Relaxed structures from a DFT study of the reaction O-GaMe2* + O3 → O-GaMe(CH2-OOOH)* (oxidant's insertion; following O-H* + GaMe3 → O-GaMe2* + CH4; the grafted Ga is bonded to one O and one OH of the surface) on α-cristobalite SiO2(101) with 4.9 single silanols per nm²

They can include metastable forms and reference structures, such as a clean host or a free molecule. Learned potentials proposed many of the starting structures, and made any amorphous part.

A slab (C2GaH21O67Si32), relaxed in r2SCAN+rVV10 with the first 40 atoms held:
123
Lattice="12.8567 0 0 -2.0524 12.6918 0 0 0 25" pbc="T T F"
H 7.08 2.814 6
H 3.353 5.987 6
H -0.375 9.16 6
H 8.755 12.333 6
H 1.73 0.184 6.474
H 10.859 3.357 6.474
H 7.132 6.53 6.474
H 3.405 9.703 6.474
O 5.86 1.102 7.332
O 2.133 4.275 7.332
O 11.262 7.448 7.332
O 7.535 10.621 7.332
Si 6.589 2.542 7.355
Si 2.862 5.715 7.355
Si -0.866 8.888 7.355
Si 8.264 12.061 7.355
Si 2.254 0.294 7.843
O 9.266 0.518 7.774
Si 11.383 3.467 7.843
O 5.539 3.691 7.774
Si 7.656 6.64 7.843
O 1.812 6.864 7.774
Si 3.929 9.813 7.843
O 10.942 10.037 7.774
O 0 2.816 7.898
O 9.129 5.989 7.898
O 5.402 9.162 7.898
O 1.675 12.335 7.898
Si 5.232 0.017 8.345
O 2.383 1.84 8.29
Si 1.505 3.19 8.345
O 11.512 5.013 8.29
Si 10.634 6.363 8.345
O 7.785 8.186 8.29
Si 6.907 9.536 8.345
O 4.058 11.358 8.29
O 7.806 2.577 8.414
O 4.078 5.75 8.414
O 0.351 8.923 8.414
O 9.48 12.096 8.414
Si 10.774 11.238 8.85
Si 9.103 1.719 8.85
O 10.408 2.672 8.864
Si 5.379 4.893 8.853
O 6.681 5.849 8.863
Si 1.651 8.068 8.856
O 2.955 9.018 8.864
O -0.775 12.188 8.866
O 5.28 0.638 9.831
O 1.532 3.792 9.843
O 10.668 7.002 9.825
O 6.935 10.178 9.822
O 8.883 1.149 10.343
O 10.526 10.666 10.339
O 5.197 4.334 10.358
O 1.459 7.525 10.369
O 9.239 5.301 11.219
O 5.478 8.505 11.224
O 1.747 11.677 11.23
Si 4.613 0.387 11.274
O 0.074 2.148 11.301
Si 0.894 3.545 11.303
Si 10.003 6.728 11.263
Si 6.265 9.922 11.26
O 3.61 1.614 11.588
O -0.105 4.775 11.63
O 8.965 7.915 11.608
O 5.247 11.12 11.609
Si 9.386 1.332 11.87
Si 5.675 4.541 11.893
Si 1.922 7.735 11.908
Si 11.035 10.83 11.864
O 10.853 0.689 12.044
O -0.347 10.197 12.005
O 7.152 3.938 12.13
O 3.397 7.129 12.154
O 9.524 2.893 12.271
O 5.774 6.107 12.286
O 2.017 9.289 12.343
O -1.694 12.382 12.3
O 5.756 0.381 12.418
Si 12.382 1.074 12.388
O 2.054 3.55 12.429
Si 8.705 4.28 12.367
O 11.16 6.744 12.394
Si 4.949 7.488 12.375
O 7.426 9.918 12.387
Si 1.161 10.669 12.36
Si 8.735 9.043 12.749
O 8.341 0.566 12.831
Si 3.4 2.709 12.766
O 4.63 3.757 12.838
Si -0.366 5.901 12.76
O 10.014 10.029 12.834
Si 5.04 12.231 12.777
O 0.881 6.931 12.856
O 8.936 4.983 13.823
O 5.168 8.202 13.832
O 1.273 11.435 13.767
O 12.549 1.741 13.86
H 3.354 0.98 14.103
O 3.233 1.935 14.183
H 9.837 4.929 14.169
O -0.697 5.19 14.189
H 6.076 8.177 14.166
O 8.377 8.323 14.166
H 4.978 10.541 14.212
O 4.853 11.497 14.211
H 8.719 7.432 14.303
H -0.304 4.325 14.351
H 0.176 1.213 14.513
H 1.002 8.502 15.001
H 2.739 9.153 15.124
Ga 0.879 11.185 15.505
O -1.65 11.367 15.54
O -0.88 12.449 15.452
C 1.786 8.953 15.598
O -0.855 10.261 15.639
H 1.76 8.817 16.671
H 3 11.664 16.775
H 3.859 0.278 16.96
C 1.951 11.888 16.956
H 1.636 11.475 17.912

A slab (C2GaH21O67Si32), relaxed in r2SCAN+rVV10 with the first 40 atoms held:
123
Lattice="12.8567 0 0 -2.0524 12.6918 0 0 0 25" pbc="T T F"
H 7.08 2.814 6
H 3.353 5.987 6
H -0.375 9.16 6
H 8.755 12.333 6
H 1.73 0.184 6.474
H 10.859 3.357 6.474
H 7.132 6.53 6.474
H 3.405 9.703 6.474
O 5.86 1.102 7.332
O 2.133 4.275 7.332
O 11.262 7.448 7.332
O 7.535 10.621 7.332
Si 6.589 2.542 7.355
Si 2.862 5.715 7.355
Si -0.866 8.888 7.355
Si 8.264 12.061 7.355
Si 2.254 0.294 7.843
O 9.266 0.518 7.774
Si 11.383 3.467 7.843
O 5.539 3.691 7.774
Si 7.656 6.64 7.843
O 1.812 6.864 7.774
Si 3.929 9.813 7.843
O 10.942 10.037 7.774
O 0 2.816 7.898
O 9.129 5.989 7.898
O 5.402 9.162 7.898
O 1.675 12.335 7.898
Si 5.232 0.017 8.345
O 2.383 1.84 8.29
Si 1.505 3.19 8.345
O 11.512 5.013 8.29
Si 10.634 6.363 8.345
O 7.785 8.186 8.29
Si 6.907 9.536 8.345
O 4.058 11.358 8.29
O 7.806 2.577 8.414
O 4.078 5.75 8.414
O 0.351 8.923 8.414
O 9.48 12.096 8.414
Si 10.773 11.237 8.847
Si 9.104 1.719 8.851
O 10.409 2.672 8.865
Si 5.38 4.894 8.851
O 6.682 5.85 8.863
Si 1.65 8.067 8.857
O 2.955 9.018 8.863
O -0.776 12.187 8.868
O 5.24 0.635 9.842
O 1.533 3.797 9.84
O 10.68 7.007 9.821
O 6.96 10.18 9.819
O 8.891 1.151 10.346
O 10.509 10.65 10.328
O 5.207 4.334 10.354
O 1.463 7.513 10.365
O 9.289 5.275 11.209
O 5.504 8.492 11.198
Si 4.613 0.374 11.311
O 0.108 2.123 11.294
Si 0.904 3.534 11.299
Si 10.029 6.714 11.26
Si 6.293 9.905 11.253
O 1.764 11.656 11.264
O -0.116 4.742 11.639
O 8.972 7.882 11.611
O 5.272 11.101 11.595
O 3.617 1.587 11.699
Si 11.05 10.793 11.841
Si 9.411 1.318 11.869
Si 5.711 4.544 11.879
Si 1.945 7.707 11.902
O -0.337 10.146 11.942
O 10.879 0.673 12.028
O 7.186 3.932 12.105
O 3.427 7.104 12.118
O 9.548 2.874 12.289
O 5.819 6.109 12.274
O 2.036 9.258 12.341
O -1.669 12.344 12.28
O 5.793 0.358 12.42
Si 12.414 1.039 12.367
O 2.07 3.555 12.416
Si 8.738 4.267 12.359
O 11.188 6.746 12.389
Si 4.973 7.479 12.352
O 7.451 9.897 12.383
Si 1.157 10.622 12.36
Si 8.755 9.016 12.748
O 8.377 0.539 12.834
Si 3.424 2.752 12.814
O 4.675 3.771 12.836
Si -0.349 5.885 12.76
O 0.919 6.883 12.848
O 10.041 9.995 12.831
Si 5.075 12.207 12.764
O 8.957 4.985 13.811
O 5.18 8.208 13.803
O 1.183 11.345 13.781
O -0.248 1.679 13.851
H 9.86 4.94 14.157
O -0.706 5.191 14.193
H 6.083 8.179 14.15
O 8.413 8.294 14.169
H 4.93 10.484 14.158
O 4.911 11.449 14.194
O 3.314 2.173 14.32
H 8.692 7.375 14.261
H -0.278 4.351 14.389
H 0.228 1.111 14.476
H 2.601 1.552 14.531
O 1.639 0.177 15.444
Ga 0.823 11.426 15.523
H 3.323 11.958 15.684
H 4.397 0.825 15.889
H 1.461 9.121 16.277
C 2.622 12.541 16.276
H -0.284 9.417 16.486
C 0.715 9.832 16.629
O 1.366 0.74 16.802
H 2.604 12.395 17.348
O 1.898 0.074 17.717
H 0.87 10.069 17.677

A slab (C2GaH21O67Si32), relaxed in r2SCAN+rVV10 with the first 40 atoms held:
123
Lattice="12.8567 0 0 -2.0524 12.6918 0 0 0 25" pbc="T T F"
H 7.08 2.814 6
H 3.353 5.987 6
H -0.375 9.16 6
H 8.755 12.333 6
H 1.73 0.184 6.474
H 10.859 3.357 6.474
H 7.132 6.53 6.474
H 3.405 9.703 6.474
O 5.86 1.102 7.332
O 2.133 4.275 7.332
O 11.262 7.448 7.332
O 7.535 10.621 7.332
Si 6.589 2.542 7.355
Si 2.862 5.715 7.355
Si -0.866 8.888 7.355
Si 8.264 12.061 7.355
Si 2.254 0.294 7.843
O 9.266 0.518 7.774
Si 11.383 3.467 7.843
O 5.539 3.691 7.774
Si 7.656 6.64 7.843
O 1.812 6.864 7.774
Si 3.929 9.813 7.843
O 10.942 10.037 7.774
O 0 2.816 7.898
O 9.129 5.989 7.898
O 5.402 9.162 7.898
O 1.675 12.335 7.898
Si 5.232 0.017 8.345
O 2.383 1.84 8.29
Si 1.505 3.19 8.345
O 11.512 5.013 8.29
Si 10.634 6.363 8.345
O 7.785 8.186 8.29
Si 6.907 9.536 8.345
O 4.058 11.358 8.29
O 7.806 2.577 8.414
O 4.078 5.75 8.414
O 0.351 8.923 8.414
O 9.48 12.096 8.414
Si 9.102 1.719 8.848
O 10.408 2.67 8.865
Si 5.379 4.893 8.855
O 6.681 5.848 8.863
Si 1.651 8.068 8.859
O 2.956 9.018 8.864
Si 10.774 11.239 8.853
O -0.774 12.187 8.866
O 5.282 0.636 9.832
O 1.538 3.798 9.839
O 10.668 7 9.826
O 6.947 10.175 9.821
O 8.864 1.147 10.337
O 5.196 4.335 10.361
O 1.462 7.532 10.376
O 10.522 10.691 10.351
O 9.242 5.296 11.223
O 5.491 8.488 11.213
O 1.75 11.667 11.226
Si 4.612 0.378 11.274
O 0.081 2.141 11.278
Si 0.896 3.541 11.295
Si 10.007 6.723 11.265
Si 6.273 9.908 11.253
O 3.606 1.601 11.585
O -0.107 4.765 11.623
O 8.971 7.912 11.611
O 5.246 11.104 11.587
Si 9.378 1.322 11.859
Si 5.672 4.532 11.899
Si 1.919 7.733 11.92
Si 11.029 10.851 11.879
O 10.844 0.674 12.008
O -0.352 10.22 12.006
O 7.151 3.934 12.133
O 3.4 7.139 12.161
O 9.516 2.88 12.269
O 5.767 6.096 12.301
O -1.712 12.399 12.342
O 5.759 0.364 12.417
Si 12.361 1.094 12.374
O 2.057 3.538 12.42
Si 8.706 4.272 12.369
O 11.166 6.739 12.395
Si 4.955 7.486 12.374
O 2.002 9.285 12.366
O 7.427 9.914 12.386
Si 1.159 10.672 12.366
Si 8.738 9.041 12.75
O 8.344 0.544 12.826
Si 3.399 2.695 12.766
O 4.633 3.738 12.844
Si -0.365 5.886 12.761
O 10.014 10.031 12.842
Si 5.043 12.211 12.754
O 0.885 6.91 12.859
O 12.492 1.848 13.805
O 8.941 4.971 13.826
O 5.194 8.219 13.82
O 1.253 11.439 13.776
H 3.091 0.964 14.077
O 3.252 1.912 14.181
H 9.846 4.925 14.164
O -0.703 5.159 14.179
H 6.103 8.175 14.153
O 8.375 8.318 14.165
H 5.001 10.493 14.162
O 4.857 11.448 14.18
H -0.35 4.269 14.305
H 8.712 7.425 14.301
H 12.63 1.318 14.607
H 3.216 9.019 15.425
Ga 1.493 10.863 15.473
O -0.924 12.156 15.459
H 1.565 8.372 15.552
C 2.255 9.132 15.924
H 3.631 12.142 15.941
O 0.379 0.277 16.065
H 4.267 0.638 16.085
O -0.041 11.457 16.38
C 2.71 12.432 16.439
H 2.373 9.028 17
H 2.609 12.208 17.494

A slab (C2GaH21O67Si32), relaxed in r2SCAN+rVV10 with the first 40 atoms held:
123
Lattice="12.8567 0 0 -2.0524 12.6918 0 0 0 25" pbc="T T F"
H 7.08 2.814 6
H 3.353 5.987 6
H -0.375 9.16 6
H 8.755 12.333 6
H 1.73 0.184 6.474
H 10.859 3.357 6.474
H 7.132 6.53 6.474
H 3.405 9.703 6.474
O 5.86 1.102 7.332
O 2.133 4.275 7.332
O 11.262 7.448 7.332
O 7.535 10.621 7.332
Si 6.589 2.542 7.355
Si 2.862 5.715 7.355
Si -0.866 8.888 7.355
Si 8.264 12.061 7.355
Si 2.254 0.294 7.843
O 9.266 0.518 7.774
Si 11.383 3.467 7.843
O 5.539 3.691 7.774
Si 7.656 6.64 7.843
O 1.812 6.864 7.774
Si 3.929 9.813 7.843
O 10.942 10.037 7.774
O 0 2.816 7.898
O 9.129 5.989 7.898
O 5.402 9.162 7.898
O 1.675 12.335 7.898
Si 5.232 0.017 8.345
O 2.383 1.84 8.29
Si 1.505 3.19 8.345
O 11.512 5.013 8.29
Si 10.634 6.363 8.345
O 7.785 8.186 8.29
Si 6.907 9.536 8.345
O 4.058 11.358 8.29
O 7.806 2.577 8.414
O 4.078 5.75 8.414
O 0.351 8.923 8.414
O 9.48 12.096 8.414
Si 9.105 1.718 8.857
O 10.407 2.673 8.866
Si 5.376 4.893 8.859
O 6.682 5.844 8.865
Si 1.645 8.067 8.851
O 2.957 9.011 8.865
Si 10.782 11.238 8.853
O -0.775 12.197 8.862
O 5.267 0.651 9.827
O 1.531 3.835 9.82
O 10.641 6.993 9.83
O 6.975 10.155 9.83
O 1.384 7.522 10.347
O 8.91 1.152 10.364
O 5.171 4.353 10.372
O 10.603 10.667 10.35
O 0.056 2.169 11.215
O 5.527 8.465 11.233
O 1.773 11.636 11.209
Si 4.586 0.367 11.259
Si 0.853 3.579 11.255
O 9.219 5.319 11.271
Si 9.993 6.747 11.283
Si 6.317 9.877 11.268
O 3.572 1.574 11.601
O -0.157 4.786 11.599
O 8.972 7.947 11.636
O 5.271 11.081 11.56
Si 9.382 1.339 11.905
Si 5.626 4.524 11.919
Si 1.905 7.702 11.867
Si 11.091 10.883 11.882
O 3.381 7.06 11.968
O 10.861 0.752 12.145
O 7.109 3.934 12.137
O -0.299 10.268 12.129
O -1.657 12.455 12.249
O 9.455 2.895 12.321
Si 4.893 7.468 12.342
O 2.048 9.245 12.319
O 5.762 0.378 12.386
Si 12.412 1.132 12.365
O 2.016 3.576 12.379
Si 8.655 4.296 12.402
O 5.706 6.073 12.383
O 11.166 6.77 12.394
O 7.442 9.907 12.423
Si 1.247 10.659 12.415
Si 3.32 2.695 12.744
Si 5.029 12.201 12.688
O 8.345 0.498 12.84
O 4.597 3.685 12.849
Si -0.378 5.901 12.756
O 0.899 6.892 12.845
Si 8.796 9.08 12.792
O 10.027 10.123 12.826
O 5.033 8.295 13.741
O -0.211 1.833 13.82
O 1.525 11.414 13.798
O 8.831 4.989 13.866
O 2.952 1.951 14.146
H 5.007 10.429 14.068
O 4.684 11.35 14.082
H 3.252 1.036 14.234
H 0.698 1.793 14.151
H 9.734 5.043 14.206
O -0.713 5.169 14.171
H -0.398 4.265 14.284
H 8.424 7.475 14.294
O 8.679 8.401 14.253
H 4.789 7.825 14.556
O 3.137 5.777 14.713
H 2.731 8.77 15.044
Ga 2.785 11.301 15.155
H 5.349 1.094 15.406
O 3.475 5.925 15.921
C 2.922 9.472 15.857
C 5.023 0.31 16.09
O 4.317 6.852 16.177
H 3.915 9.314 16.28
H 4.082 0.622 16.546
H 2.183 9.318 16.644
H 5.769 0.211 16.879

A slab (C2GaH21O64Si32), relaxed in r2SCAN+rVV10 with the first 40 atoms held:
120
Lattice="12.8567 0 0 -2.0524 12.6918 0 0 0 25" pbc="T T F"
H 7.08 2.814 6
H 3.353 5.987 6
H -0.375 9.16 6
H 8.755 12.333 6
H 1.73 0.184 6.474
H 10.859 3.357 6.474
H 7.132 6.53 6.474
H 3.405 9.703 6.474
O 5.86 1.102 7.332
O 2.133 4.275 7.332
O 11.262 7.448 7.332
O 7.535 10.621 7.332
Si 6.589 2.542 7.355
Si 2.862 5.715 7.355
Si -0.866 8.888 7.355
Si 8.264 12.061 7.355
Si 2.254 0.294 7.843
O 9.266 0.518 7.774
Si 11.383 3.467 7.843
O 5.539 3.691 7.774
Si 7.656 6.64 7.843
O 1.812 6.864 7.774
Si 3.929 9.813 7.843
O 10.942 10.037 7.774
O 0 2.816 7.898
O 9.129 5.989 7.898
O 5.402 9.162 7.898
O 1.675 12.335 7.898
Si 5.232 0.017 8.345
O 2.383 1.84 8.29
Si 1.505 3.19 8.345
O 11.512 5.013 8.29
Si 10.634 6.363 8.345
O 7.785 8.186 8.29
Si 6.907 9.536 8.345
O 4.058 11.358 8.29
O 7.806 2.577 8.414
O 4.078 5.75 8.414
O 0.351 8.923 8.414
O 9.48 12.096 8.414
Si 9.105 1.719 8.856
O 10.407 2.673 8.865
Si 5.376 4.893 8.858
O 6.681 5.845 8.865
Si 1.646 8.067 8.852
O 2.957 9.012 8.865
Si 10.782 11.238 8.853
O -0.776 12.198 8.861
O 5.262 0.65 9.828
O 1.53 3.84 9.817
O 10.64 6.995 9.829
O 6.965 10.151 9.833
O 1.401 7.514 10.349
O 10.604 10.667 10.35
O 8.912 1.153 10.362
O 5.17 4.352 10.369
O 0.052 2.174 11.21
Si 0.846 3.586 11.249
O 5.502 8.479 11.244
O 1.765 11.643 11.218
Si 4.579 0.373 11.261
O 9.194 5.331 11.258
Si 9.978 6.753 11.276
Si 6.304 9.888 11.272
O 3.567 1.584 11.599
O -0.168 4.793 11.586
O 8.965 7.96 11.625
O 5.269 11.099 11.564
Si 9.382 1.351 11.902
Si 5.621 4.527 11.917
Si 1.89 7.704 11.879
Si 11.087 10.888 11.884
O 3.361 7.051 12.035
O 7.102 3.937 12.144
O -0.307 10.272 12.139
O 10.859 0.764 12.151
O -1.661 12.46 12.244
O 9.458 2.911 12.308
Si 4.884 7.469 12.347
O 2.038 9.248 12.316
O 5.756 0.392 12.386
Si 12.412 1.139 12.363
O 2.007 3.589 12.375
Si 8.648 4.306 12.396
O 5.705 6.081 12.368
O 11.143 6.765 12.396
O 7.426 9.905 12.429
Si 1.241 10.665 12.427
Si 3.311 2.705 12.739
Si 5.026 12.222 12.692
O 8.341 0.521 12.839
O 4.585 3.698 12.846
Si -0.398 5.897 12.751
O 0.871 6.897 12.846
Si 8.788 9.084 12.789
O 10.013 10.134 12.823
O -0.204 1.845 13.815
O 5.04 8.299 13.751
O 1.524 11.411 13.808
O 8.834 5.002 13.857
H 0.706 1.799 14.144
O 2.926 1.973 14.141
H 5.046 10.476 14.098
O 4.697 11.385 14.094
H 9.737 5.036 14.199
O -0.73 5.15 14.157
O 8.67 8.396 14.245
H 3.283 1.088 14.286
H -0.428 4.239 14.257
H 8.46 7.458 14.28
H 4.635 7.935 14.542
H 2.647 8.765 15.107
Ga 2.778 11.307 15.179
H 5.345 1.113 15.37
C 2.928 9.488 15.873
C 5.008 0.34 16.063
H 3.935 9.278 16.24
H 4.071 0.674 16.512
H 2.246 9.359 16.715
H 5.75 0.266 16.86

A slab (C2GaH21O67Si32), relaxed in r2SCAN+rVV10 with the first 40 atoms held:
123
Lattice="12.8567 0 0 -2.0524 12.6918 0 0 0 25" pbc="T T F"
H 7.08 2.814 6
H 3.353 5.987 6
H -0.375 9.16 6
H 8.755 12.333 6
H 1.73 0.184 6.474
H 10.859 3.357 6.474
H 7.132 6.53 6.474
H 3.405 9.703 6.474
O 5.86 1.102 7.332
O 2.133 4.275 7.332
O 11.262 7.448 7.332
O 7.535 10.621 7.332
Si 6.589 2.542 7.355
Si 2.862 5.715 7.355
Si -0.866 8.888 7.355
Si 8.264 12.061 7.355
Si 2.254 0.294 7.843
O 9.266 0.518 7.774
Si 11.383 3.467 7.843
O 5.539 3.691 7.774
Si 7.656 6.64 7.843
O 1.812 6.864 7.774
Si 3.929 9.813 7.843
O 10.942 10.037 7.774
O 0 2.816 7.898
O 9.129 5.989 7.898
O 5.402 9.162 7.898
O 1.675 12.335 7.898
Si 5.232 0.017 8.345
O 2.383 1.84 8.29
Si 1.505 3.19 8.345
O 11.512 5.013 8.29
Si 10.634 6.363 8.345
O 7.785 8.186 8.29
Si 6.907 9.536 8.345
O 4.058 11.358 8.29
O 7.806 2.577 8.414
O 4.078 5.75 8.414
O 0.351 8.923 8.414
O 9.48 12.096 8.414
Si 5.382 4.896 8.846
Si 9.103 1.717 8.856
O 10.408 2.67 8.867
O 6.681 5.853 8.862
Si 1.651 8.065 8.851
O 2.952 9.022 8.863
Si 10.778 11.238 8.851
O -0.776 12.193 8.865
O 5.217 0.664 9.831
O 1.512 3.789 9.842
O 10.664 7.001 9.825
O 6.961 10.201 9.81
O 5.218 4.33 10.345
O 1.477 7.474 10.345
O 10.562 10.659 10.344
O 8.886 1.142 10.355
O 9.297 5.274 11.247
O 5.49 8.505 11.155
Si 6.281 9.913 11.232
O 1.71 11.708 11.239
Si 4.554 0.428 11.287
O 0.06 2.164 11.341
Si 0.873 3.567 11.306
Si 10.021 6.723 11.273
O -0.132 4.796 11.622
O 8.96 7.895 11.615
O 5.239 11.098 11.574
O 3.58 1.641 11.707
Si 9.391 1.296 11.888
Si 5.716 4.565 11.868
Si 1.967 7.702 11.872
Si 11.066 10.821 11.873
O 10.86 0.661 12.068
O 7.179 3.934 12.115
O 3.446 7.101 12.123
O -0.319 10.197 12.059
O 5.854 6.134 12.234
O 2.086 9.272 12.219
O 9.511 2.848 12.315
Si 4.993 7.491 12.325
O -1.67 12.379 12.297
O 5.751 0.402 12.388
Si 12.391 1.061 12.409
O 2.04 3.612 12.417
Si 8.73 4.26 12.387
O 11.184 6.788 12.395
O 7.428 9.917 12.371
Si 1.214 10.63 12.358
Si 8.74 9.041 12.74
Si 5.002 12.22 12.706
O 8.346 0.486 12.843
Si 3.397 2.818 12.826
O 4.65 3.836 12.815
Si -0.348 5.93 12.758
O 0.928 6.923 12.837
O 10.022 10.022 12.822
O 8.95 4.959 13.844
O 5.245 8.244 13.757
O 1.418 11.282 13.806
O 12.575 1.694 13.893
H 6.143 8.155 14.111
H 4.991 10.493 14.143
O 4.63 11.396 14.11
H 9.849 4.911 14.196
O -0.699 5.242 14.191
O 8.363 8.344 14.164
O 3.329 2.297 14.335
H 8.737 7.474 14.344
H -0.189 4.471 14.458
H 0.273 12.226 14.471
H 0.154 1.141 14.556
H 2.709 1.622 14.658
H 2.766 8.628 15.009
O 1.842 0.104 15.138
Ga 2.663 11.16 15.202
H 5.054 1.017 15.407
C 2.914 9.341 15.818
C 4.78 0.222 16.104
H 3.905 9.18 16.244
O 0.451 12.331 16.355
H 2.175 9.14 16.597
O 3.521 0.569 16.709
H 5.504 0.188 16.923

A slab (C2GaH21O67Si32), relaxed in r2SCAN+rVV10 with the first 40 atoms held:
123
Lattice="12.8567 0 0 -2.0524 12.6918 0 0 0 25" pbc="T T F"
H 7.08 2.814 6
H 3.353 5.987 6
H -0.375 9.16 6
H 8.755 12.333 6
H 1.73 0.184 6.474
H 10.859 3.357 6.474
H 7.132 6.53 6.474
H 3.405 9.703 6.474
O 5.86 1.102 7.332
O 2.133 4.275 7.332
O 11.262 7.448 7.332
O 7.535 10.621 7.332
Si 6.589 2.542 7.355
Si 2.862 5.715 7.355
Si -0.866 8.888 7.355
Si 8.264 12.061 7.355
Si 2.254 0.294 7.843
O 9.266 0.518 7.774
Si 11.383 3.467 7.843
O 5.539 3.691 7.774
Si 7.656 6.64 7.843
O 1.812 6.864 7.774
Si 3.929 9.813 7.843
O 10.942 10.037 7.774
O 0 2.816 7.898
O 9.129 5.989 7.898
O 5.402 9.162 7.898
O 1.675 12.335 7.898
Si 5.232 0.017 8.345
O 2.383 1.84 8.29
Si 1.505 3.19 8.345
O 11.512 5.013 8.29
Si 10.634 6.363 8.345
O 7.785 8.186 8.29
Si 6.907 9.536 8.345
O 4.058 11.358 8.29
O 7.806 2.577 8.414
O 4.078 5.75 8.414
O 0.351 8.923 8.414
O 9.48 12.096 8.414
Si 9.106 1.719 8.855
O 10.407 2.674 8.867
Si 5.377 4.892 8.857
O 6.681 5.847 8.864
Si 1.651 8.065 8.853
O 2.954 9.021 8.863
Si 10.78 11.239 8.854
O -0.775 12.194 8.863
O 5.211 0.66 9.834
O 1.499 3.851 9.806
O 10.652 7.002 9.826
O 6.974 10.182 9.814
O 8.915 1.144 10.357
O 5.193 4.336 10.366
O 1.467 7.488 10.351
O 10.585 10.675 10.356
O 5.491 8.491 11.174
Si 6.277 9.905 11.229
Si 4.556 0.422 11.294
O 0.113 2.168 11.278
Si 0.858 3.608 11.26
O 9.237 5.317 11.255
Si 9.994 6.75 11.271
O 1.719 11.7 11.261
O 5.239 11.108 11.522
O -0.185 4.796 11.598
O 8.958 7.945 11.607
O 3.579 1.632 11.716
Si 9.405 1.329 11.892
Si 5.674 4.541 11.902
Si 1.938 7.707 11.886
Si 11.068 10.862 11.892
O 10.885 0.743 12.121
O 7.147 3.935 12.14
O 3.419 7.112 12.136
O -0.324 10.237 12.127
O 9.489 2.886 12.302
O 2.062 3.707 12.32
O 5.794 6.109 12.287
Si 4.967 7.489 12.345
O 2.056 9.27 12.26
O -1.662 12.423 12.299
O 5.766 0.401 12.386
Si 12.431 1.123 12.405
Si 8.696 4.288 12.394
O 11.155 6.798 12.398
O 7.406 9.938 12.386
Si 1.218 10.65 12.407
Si -0.385 5.922 12.748
Si 8.734 9.078 12.745
Si 5.028 12.217 12.671
O 8.361 0.492 12.825
Si 3.324 2.818 12.806
O 0.895 6.908 12.832
O 10.003 10.074 12.829
O 4.642 3.761 12.869
O 5.221 8.258 13.771
O 1.466 11.313 13.842
O -0.238 1.8 13.869
O 8.923 4.976 13.854
H 6.114 8.158 14.133
H 5.033 10.446 14.064
O 4.694 11.358 14.061
O 2.822 2.282 14.228
H 9.828 4.934 14.195
O -0.738 5.21 14.17
O 8.366 8.37 14.165
H 0.633 1.706 14.284
H -0.313 4.369 14.369
H 8.768 7.516 14.357
H 0.2 12.086 14.68
H 3.253 1.77 14.944
H 5.403 1.042 15.031
H 2.848 8.714 15.171
Ga 2.777 11.245 15.186
O -0.227 12.5 15.479
C 5.054 0.405 15.852
C 2.99 9.474 15.939
O 3.79 0.894 16.268
H 3.973 9.332 16.389
O 0.797 12.379 16.407
H 5.76 0.458 16.686
H 2.235 9.332 16.713

A slab (C2GaH21O67Si32), relaxed in r2SCAN+rVV10 with the first 40 atoms held:
123
Lattice="12.8567 0 0 -2.0524 12.6918 0 0 0 25" pbc="T T F"
H 7.08 2.814 6
H 3.353 5.987 6
H -0.375 9.16 6
H 8.755 12.333 6
H 1.73 0.184 6.474
H 10.859 3.357 6.474
H 7.132 6.53 6.474
H 3.405 9.703 6.474
O 5.86 1.102 7.332
O 2.133 4.275 7.332
O 11.262 7.448 7.332
O 7.535 10.621 7.332
Si 6.589 2.542 7.355
Si 2.862 5.715 7.355
Si -0.866 8.888 7.355
Si 8.264 12.061 7.355
Si 2.254 0.294 7.843
O 9.266 0.518 7.774
Si 11.383 3.467 7.843
O 5.539 3.691 7.774
Si 7.656 6.64 7.843
O 1.812 6.864 7.774
Si 3.929 9.813 7.843
O 10.942 10.037 7.774
O 0 2.816 7.898
O 9.129 5.989 7.898
O 5.402 9.162 7.898
O 1.675 12.335 7.898
Si 5.232 0.017 8.345
O 2.383 1.84 8.29
Si 1.505 3.19 8.345
O 11.512 5.013 8.29
Si 10.634 6.363 8.345
O 7.785 8.186 8.29
Si 6.907 9.536 8.345
O 4.058 11.358 8.29
O 7.806 2.577 8.414
O 4.078 5.75 8.414
O 0.351 8.923 8.414
O 9.48 12.096 8.414
Si 9.106 1.718 8.856
O 10.406 2.676 8.865
Si 5.376 4.893 8.859
O 6.681 5.845 8.865
Si 1.65 8.067 8.854
O 2.955 9.019 8.862
Si 10.781 11.237 8.856
O -0.777 12.197 8.861
O 5.225 0.658 9.83
O 1.5 3.863 9.803
O 10.637 6.998 9.828
O 6.975 10.183 9.813
O 8.921 1.146 10.36
O 5.18 4.351 10.376
O 1.46 7.506 10.357
O 10.604 10.656 10.353
O 0.047 2.216 11.244
Si 0.824 3.638 11.243
O 5.465 8.518 11.18
Si 6.261 9.928 11.222
Si 4.542 0.439 11.278
O 9.176 5.358 11.272
Si 9.962 6.778 11.272
O 1.678 11.737 11.261
O 5.227 11.142 11.488
O 3.588 1.691 11.635
O -0.193 4.848 11.573
O 8.947 7.994 11.595
Si 9.381 1.356 11.902
Si 5.637 4.572 11.915
Si 1.909 7.753 11.895
Si 11.064 10.892 11.893
O 10.859 0.787 12.179
O 7.102 3.964 12.188
O 3.387 7.149 12.158
O -0.336 10.283 12.19
O -1.687 12.467 12.223
O 9.446 2.919 12.288
O 2.01 3.697 12.331
O 5.749 6.138 12.305
O 2.032 9.314 12.264
O 5.742 0.419 12.382
Si 12.416 1.161 12.386
Si 8.657 4.32 12.412
O 11.118 6.816 12.403
Si 4.933 7.527 12.356
O 7.379 9.967 12.387
Si 1.211 10.707 12.45
Si -0.409 5.955 12.741
Si 8.718 9.121 12.74
Si 5.007 12.233 12.652
O 8.33 0.516 12.826
Si 3.287 2.811 12.771
O 0.859 6.954 12.835
O 9.977 10.127 12.826
O 4.588 3.797 12.891
O -0.173 1.829 13.844
O 5.19 8.305 13.778
O 8.901 4.994 13.873
O 1.522 11.389 13.852
H 4.982 10.411 14.002
O 4.684 11.339 14.025
H 0.749 1.819 14.15
H 6.084 8.21 14.142
O 2.835 2.189 14.175
H 9.805 4.946 14.213
O -0.753 5.221 14.153
O 8.349 8.409 14.158
H -0.317 4.386 14.351
H 8.78 7.575 14.374
H 3.396 1.727 14.859
H 5.072 3.567 14.933
H 5.949 0.986 14.995
Ga 2.824 11.381 15.14
H 3.011 8.874 15.416
O 5.572 3.215 15.696
C 5.372 0.521 15.807
O 4.229 1.211 16.094
C 2.977 9.71 16.115
O 4.608 2.749 16.55
H 6.01 0.387 16.689
H 3.871 9.686 16.738
H 2.105 9.585 16.758
